Relaxed crystal structures

NaSi2BO6 (I-4), relaxed in r2SCAN:
{"group": "I-4", "cell": {"a": 4.71, "c": 21.13}, "sites": [["Na", "4f", 0, 0.5, 0.9248], ["B", "4f", 0, 0.5, 0.0808], ["Si", "2a", 0, 0, 0], ["Si", "4e", 0, 0, 0.3394], ["Si", "2d", 0, 0.5, 0.75], ["O", "8g", 0.1143, 0.2673, 0.041], ["O", "8g", 0.238, 0.6168, 0.1184], ["O", "8g", 0.379, 0.2458, 0.2044]]}

NaSi2O4(OH) (P1), relaxed in r2SCAN:
{"group": "P1", "cell": {"a": 4.972, "b": 4.78, "c": 6.176, "alpha": 63.01, "beta": 80.48, "gamma": 63.58}, "sites": [["Na", "1a", 0.425, 0.378, 0.608], ["H", "1a", 0.0921, 1.0155, 0.6365], ["Si", "1a", -0.0034, 0.0029, 0.0195], ["Si", "1a", 0.3534, 0.2051, 0.2157], ["O", "1a", 0.2201, 0.1809, 0.0005], ["O", "1a", 0.1627, 0.5948, 0.2018], ["O", "1a", 0.9198, 0.0721, 0.7518], ["O", "1a", 0.6893, 0.1812, 0.1346], ["O", "1a", 0.3452, 0.9357, 0.4832]]}

NaSi2O4(OH) (P1), relaxed in r2SCAN:
{"group": "P1", "cell": {"a": 5.113, "b": 5.16, "c": 5.783, "alpha": 77.21, "beta": 114.97, "gamma": 121.48}, "sites": [["Na", "1a", 0.875, 0.022, 0.667], ["H", "1a", 0.6909, 0.5295, 0.3865], ["Si", "1a", 0.4093, 0.6867, 0.0466], ["Si", "1a", 0.728, 0.3546, 0.0592], ["O", "1a", 0.591, 0.0283, -0.0662], ["O", "1a", 0.0264, 0.6029, -0.0443], ["O", "1a", 0.4359, 0.4561, 0.9129], ["O", "1a", 0.5829, 0.6655, 0.3513], ["O", "1a", 0.8184, 0.3446, 0.3546]]}

NaSi2O4(OH) (Cc), relaxed in r2SCAN:
{"group": "Cc", "cell": {"a": 5.115, "b": 8.801, "c": 11.628, "beta": 115.43}, "sites": [["Na", "4a", 0.8639, 1.0024, 0.3335], ["H", "4a", 0.4288, 0.2569, 0.194], ["Si", "4a", 0.0624, 0.3322, 0.0231], ["Si", "4a", 0.5542, 0.1673, 0.0293], ["O", "4a", 0.5756, 0.0016, 0.9671], ["O", "4a", 0.7223, 0.2898, 0.9765], ["O", "4a", 0.2066, 0.2157, 0.9564], ["O", "4a", 0.2456, 0.3217, 0.1755], ["O", "4a", 0.6574, 0.1657, 0.177]]}

NaLiSi2O5 (Pc), relaxed in r2SCAN:
{"group": "Pc", "cell": {"a": 7.808, "b": 5.972, "c": 4.845, "beta": 107.05}, "sites": [["Na", "2a", 0.592, 0.1596, 0.79], ["Li", "2a", 0.8128, 0.3568, 0.4233], ["Si", "2a", -0.0019, 0.1481, 0.0015], ["Si", "2a", 0.3816, 0.3486, 0.2223], ["O", "2a", 0.9588, 0.0871, 0.3103], ["O", "2a", 0.21, 0.1962, 0.0617], ["O", "2a", 0.8641, 0.3377, 0.8414], ["O", "2a", 0.5657, 0.2224, 0.2556], ["O", "2a", 0.3673, 0.4147, 0.5445]]}

NaSi2O4(OH) (Pc), relaxed in r2SCAN:
{"group": "Pc", "cell": {"a": 8.331, "b": 6.176, "c": 4.985, "beta": 117.02}, "sites": [["Na", "2a", 0.574, 0.1737, 0.867], ["H", "2a", 0.6945, 0.2792, 0.5204], ["Si", "2a", -0.0461, 0.1467, -0.1052], ["Si", "2a", 0.3475, 0.351, 0.2034], ["O", "2a", 0.9261, 0.0635, 0.181], ["O", "2a", 0.1502, 0.247, 0.0016], ["O", "2a", 0.7952, 0.3199, 0.7218], ["O", "2a", 0.5075, 0.1888, 0.2619], ["O", "2a", 0.3602, 0.4283, 0.5287]]}

Na2Li2Si3O8 (I-4), relaxed in r2SCAN:
{"group": "I-4", "cell": {"a": 4.7, "c": 15.655}, "sites": [["Na", "4e", 0, 0, 0.1356], ["Li", "4f", 0, 0.5, 0.5004], ["Si", "2c", 0, 0.5, 0.25], ["Si", "4e", 0, 0, 0.3739], ["O", "8g", 0.1409, 0.2411, 0.3051], ["O", "8g", 0.181, 0.2282, 0.574]]}

NaSi2BO6 (P1), relaxed in r2SCAN:
{"group": "P1", "cell": {"a": 4.811, "b": 4.731, "c": 11.817, "alpha": 90.07, "beta": 91.93, "gamma": 60.56}, "sites": [["Na", "1a", 0, 0, 0.5], ["Na", "1a", 0.6876, 0.6432, 0.8217], ["B", "1a", 0.3145, 0.3577, 0.4245], ["B", "1a", 0.0079, -0.0108, 0.753], ["Si", "1a", 0.0258, -0.0372, -0.0042], ["Si", "1a", 0.6467, 0.6847, 0.3479], ["Si", "1a", 0.3364, 0.3273, 0.6719], ["Si", "1a", 0.6904, 0.624, 0.0905], ["O", "1a", 0.9554, 0.2446, 0.0861], ["O", "1a", 0.7707, 0.8331, 0.0002], ["O", "1a", 0.6637, 0.7642, 0.2141], ["O", "1a", 0.3661, 0.6533, 0.0331], ["O", "1a", 0.5496, 1.0114, 0.4186], ["O", "1a", 0.386, 0.5653, 0.3551], ["O", "1a", 0.3278, 0.4538, 0.5451], ["O", "1a", -0.0064, 0.4071, 0.3963], ["O", "1a", 0.2302, 0.6372, 0.7553], ["O", "1a", 0.0981, 0.1745, 0.6778], ["O", "1a", 1.01, 0.1041, 0.8703], ["O", "1a", 0.689, 0.0458, 0.7171]]}
